Relaxed structures: P-3m1 CaMg2N2(0001) on R-3m Sr3V2O8(0001)

7 cells of CaMg2N2(0001) on 3 of Sr3V2O8(0001), with [1-540] along [10-10]; the film is strained by +3.7% and +3.7% in the plane and −2.1% along its normal. The learned potential PET-MAD placed the film on the substrate, for up to three pairs of terminations. DFT then relaxed up to 6 Å on each side of the interface, with the rest of the substrate held and the rest of the film rigid, and the same atoms of each slab alone.

The interface (21 Ca, 42 Mg, 42 N, 72 O, 27 Sr and 18 V atoms), relaxed in r2SCAN+rVV10:
222
Lattice="0 9.6626 0 -8.3681 -4.8313 0 0 0 50.4" pbc="T T F"
Sr -5.675 0.011 7.06
Sr -0.097 0.011 7.06
Sr -2.886 4.842 7.06
O -3.163 0.122 7.302
O -5.952 4.954 7.302
O -0.373 4.954 7.302
O -6.923 2.178 7.49
O -1.344 2.178 7.49
O -4.133 7.01 7.49
O -6.857 -2.105 7.69
O -4.067 2.726 7.69
O -1.278 7.558 7.69
V -5.629 -3.225 8.073
V -2.84 1.606 8.073
V -0.05 6.438 8.073
O -5.387 -0.157 9.34
O -8.177 4.674 9.34
O -2.598 4.674 9.34
Sr -2.954 -1.417 9.478
Sr -5.744 3.414 9.478
Sr -0.165 3.414 9.478
O -8.273 1.289 9.746
O -2.694 1.289 9.746
O -5.483 6.121 9.746
V -5.585 0.002 11.018
V -0.006 0.002 11.018
V -2.795 4.833 11.018
O -5.649 1.635 11.513
O -0.07 1.635 11.513
O -2.86 6.466 11.513
O -6.971 -0.84 11.55
O -4.181 3.991 11.55
O -1.392 8.823 11.55
O -4.212 -0.753 11.685
O -7.001 4.078 11.685
O -1.423 4.078 11.685
Sr -5.579 -3.221 12.158
Sr -2.789 1.61 12.158
Sr 0 6.442 12.158
Sr -2.789 -1.61 13.578
Sr -5.579 3.221 13.578
Sr 0 3.221 13.578
O -6.973 -4.026 14.176
O -5.579 -1.611 14.176
O -6.974 0.806 14.176
O -4.183 0.806 14.176
O -1.395 0.806 14.176
O -2.789 3.22 14.176
O -4.185 5.637 14.176
O -1.394 5.637 14.176
O 0 8.051 14.176
V -5.579 0 14.761
V 0 0 14.761
V -2.789 4.831 14.761
O -2.789 -1.61 15.988
O -5.579 3.221 15.988
O 0 3.221 15.988
Sr -5.579 -3.221 16.224
Sr -2.789 1.61 16.224
Sr 0 6.442 16.224
O -5.579 0 16.46
O 0 0 16.46
O -2.789 4.831 16.46
V -2.789 -1.61 17.687
V -5.579 3.221 17.687
V 0 3.221 17.687
O -6.973 -2.416 18.271
O -4.185 -2.416 18.271
O -2.789 0.001 18.271
O -6.974 2.415 18.271
O -4.183 2.415 18.271
O -1.395 2.415 18.271
O -5.579 4.832 18.271
O 0 4.832 18.271
O -1.394 7.247 18.271
Sr -5.579 0 18.87
Sr 0 0 18.87
Sr -2.789 4.831 18.87
Sr -5.579 -3.221 20.29
Sr -2.789 1.61 20.29
Sr 0 6.442 20.29
O -6.973 -0.875 20.764
O -6.979 3.968 20.806
O -1.331 4.133 20.824
O -2.767 6.483 20.766
O -5.539 1.633 20.933
O -4.263 4.197 20.873
O -4.174 -0.767 21.008
O -1.38 -0.794 20.989
O -0.062 1.595 20.954
V -0.009 3.235 21.424
V -5.566 3.266 21.467
V -2.78 8.024 21.495
O -2.886 2.496 22.498
O -5.613 -3.193 22.768
Sr -5.91 -0.076 22.888
Sr -2.667 5.013 22.886
O -0.005 6.398 22.895
Sr -8.112 4.585 22.975
O -8.227 -1.388 23.105
O -5.79 3.393 23.153
O -2.74 7.689 23.153
V -2.857 1.758 24.012
O -4.188 0.783 24.331
O -1.463 0.828 24.271
V -5.477 6.475 24.453
V -8.35 1.54 24.612
O -5.397 -1.568 25.005
O -4.109 5.57 24.993
O -6.904 -3.918 25.115
O -6.84 0.926 25.148
O -0.248 7.956 25.222
O -2.828 2.95 25.255
O -1.184 5.336 25.283
Sr -2.893 -1.108 25.405
Sr -0.22 2.85 25.413
Sr -5.394 3.243 25.593
Mg -5.745 -0.187 26.614
Mg -2.946 5.428 26.761
Mg -7.257 -3.914 27.187
Mg -2.616 2.04 27.211
Mg -0.804 8.046 27.308
Mg -0.178 4.895 27.476
N -7.075 -1.476 27.634
N -4.548 1.27 27.639
N -0.935 0.56 27.702
N -2.855 7.333 27.663
N -1.993 3.961 27.924
N -5.763 4.558 27.966
N -7.979 1.855 28.267
Mg -6.081 2.53 28.286
Ca -5.066 -2.914 28.959
Ca -2.953 -0.236 29.075
Ca -0.498 2.55 29.312
Ca -3.849 3.571 29.411
Ca -6.522 0.233 29.544
Ca -1.664 6.158 29.502
Ca -7.746 4.125 29.637
N -4.861 -0.863 30.925
N -6.024 2.627 30.877
N -7.307 -3.633 31.009
N -2.46 1.972 30.963
N -0.023 4.634 31.018
N -3.612 5.4 30.969
N -1.279 8.144 31.005
Mg -4.417 1.256 31.429
Mg -6.834 -1.644 31.539
Mg -0.972 0.564 31.54
Mg -8.009 1.9 31.486
Mg -1.996 3.984 31.543
Mg -5.617 4.743 31.469
Mg -3.289 7.477 31.509
Mg -7.239 -3.601 33.166
Mg -4.848 -0.84 33.166
Mg -2.457 1.921 33.166
Mg -6.044 2.611 33.166
Mg -0.066 4.681 33.166
Mg -3.653 5.372 33.166
Mg -1.262 8.132 33.166
N -6.841 -1.53 33.712
N -0.864 0.54 33.712
N -4.45 1.23 33.712
N -8.036 1.921 33.712
N -2.059 3.991 33.712
N -5.645 4.681 33.712
N -3.254 7.442 33.712
Ca -5.246 -2.911 35.297
Ca -2.855 -0.15 35.297
Ca -6.442 0.54 35.297
Ca -0.464 2.611 35.297
Ca -4.051 3.301 35.297
Ca -7.637 3.991 35.297
Ca -1.66 6.062 35.297
N -7.239 -3.6 36.881
N -4.848 -0.84 36.881
N -2.457 1.921 36.881
N -6.043 2.611 36.881
N -0.066 4.682 36.881
N -3.652 5.372 36.881
N -1.261 8.133 36.881
Mg -6.84 -1.53 37.428
Mg -0.863 0.541 37.428
Mg -4.449 1.231 37.428
Mg -8.035 1.921 37.428
Mg -2.058 3.992 37.428
Mg -5.644 4.682 37.428
Mg -3.254 7.443 37.428
Mg -7.238 -3.6 39.075
Mg -4.847 -0.84 39.075
Mg -2.456 1.921 39.075
Mg -6.043 2.611 39.075
Mg -0.065 4.682 39.075
Mg -3.652 5.372 39.075
Mg -1.261 8.133 39.075
N -6.84 -1.531 39.611
N -0.862 0.54 39.611
N -4.449 1.23 39.611
N -8.035 1.92 39.611
N -2.058 3.991 39.611
N -5.644 4.681 39.611
N -3.253 7.442 39.611
Ca -5.238 -2.906 41.2
Ca -2.847 -0.145 41.2
Ca -6.434 0.545 41.2
Ca -0.456 2.616 41.2
Ca -4.043 3.306 41.2
Ca -7.629 3.996 41.2
Ca -1.652 6.067 41.2
N -7.236 -3.597 42.774
N -4.845 -0.836 42.774
N -2.454 1.924 42.774
N -6.04 2.615 42.774
N -0.063 4.685 42.774
N -3.65 5.375 42.774
N -1.259 8.136 42.774
Mg -6.838 -1.526 43.338
Mg -0.86 0.545 43.338
Mg -4.447 1.235 43.338
Mg -8.033 1.925 43.338
Mg -2.056 3.996 43.338
Mg -5.642 4.686 43.338
Mg -3.251 7.447 43.338

The strained slab of P-3m1 CaMg2N2(0001) alone (21 Ca, 42 Mg and 42 N atoms), relaxed in r2SCAN+rVV10:
105
Lattice="0 9.6626 0 -8.3681 -4.8313 0 0 0 30.24" pbc="T T F"
Mg -7.24 -3.6 7.073
Mg -4.849 -0.839 7.073
Mg -2.458 1.922 7.073
Mg -6.045 2.612 7.073
Mg -0.068 4.682 7.073
Mg -3.654 5.372 7.073
Mg -1.263 8.133 7.073
N -6.842 -1.529 7.646
N -0.864 0.541 7.646
N -4.451 1.232 7.646
N -8.037 1.922 7.646
N -2.06 3.992 7.646
N -5.646 4.683 7.646
N -3.255 7.443 7.646
Ca -5.248 -2.91 9.207
Ca -2.857 -0.149 9.207
Ca -6.443 0.541 9.207
Ca -0.466 2.612 9.207
Ca -4.053 3.302 9.207
Ca -7.639 3.992 9.207
Ca -1.662 6.063 9.207
N -7.24 -3.599 10.788
N -4.849 -0.838 10.788
N -2.458 1.923 10.788
N -6.045 2.613 10.788
N -0.068 4.684 10.788
N -3.654 5.374 10.788
N -1.263 8.135 10.788
Mg -6.842 -1.528 11.338
Mg -0.865 0.543 11.338
Mg -4.451 1.233 11.338
Mg -8.037 1.923 11.338
Mg -2.06 3.994 11.338
Mg -5.646 4.684 11.338
Mg -3.256 7.445 11.338
Mg -7.24 -3.598 12.989
Mg -4.849 -0.838 12.989
Mg -2.458 1.923 12.989
Mg -6.045 2.613 12.989
Mg -0.068 4.684 12.989
Mg -3.654 5.374 12.989
Mg -1.263 8.135 12.989
N -6.842 -1.528 13.535
N -0.865 0.543 13.535
N -4.451 1.233 13.535
N -8.037 1.923 13.535
N -2.06 3.994 13.535
N -5.646 4.684 13.535
N -3.256 7.445 13.535
Ca -5.247 -2.908 15.12
Ca -2.856 -0.147 15.12
Ca -6.443 0.543 15.12
Ca -0.466 2.613 15.12
Ca -4.052 3.304 15.12
Ca -7.638 3.994 15.12
Ca -1.661 6.064 15.12
N -7.24 -3.598 16.704
N -4.849 -0.837 16.704
N -2.458 1.924 16.704
N -6.044 2.614 16.704
N -0.067 4.685 16.704
N -3.653 5.375 16.704
N -1.263 8.136 16.704
Mg -6.841 -1.527 17.252
Mg -0.864 0.543 17.252
Mg -4.45 1.233 17.252
Mg -8.037 1.924 17.252
Mg -2.059 3.994 17.252
Mg -5.646 4.684 17.252
Mg -3.255 7.445 17.252
Mg -7.239 -3.598 18.898
Mg -4.848 -0.837 18.898
Mg -2.458 1.924 18.898
Mg -6.044 2.614 18.898
Mg -0.067 4.684 18.898
Mg -3.653 5.375 18.898
Mg -1.262 8.135 18.898
N -6.841 -1.528 19.434
N -0.864 0.543 19.434
N -4.45 1.233 19.434
N -8.036 1.923 19.434
N -2.059 3.994 19.434
N -5.645 4.684 19.434
N -3.254 7.445 19.434
Ca -5.239 -2.903 21.023
Ca -2.848 -0.142 21.023
Ca -6.435 0.548 21.023
Ca -0.458 2.619 21.023
Ca -4.044 3.309 21.023
Ca -7.63 3.999 21.023
Ca -1.653 6.069 21.023
N -7.237 -3.594 22.597
N -4.846 -0.834 22.597
N -2.455 1.927 22.597
N -6.042 2.617 22.597
N -0.065 4.688 22.597
N -3.651 5.378 22.597
N -1.26 8.139 22.597
Mg -6.839 -1.523 23.162
Mg -0.862 0.547 23.162
Mg -4.448 1.237 23.162
Mg -8.034 1.928 23.162
Mg -2.057 3.998 23.162
Mg -5.643 4.688 23.162
Mg -3.252 7.449 23.162
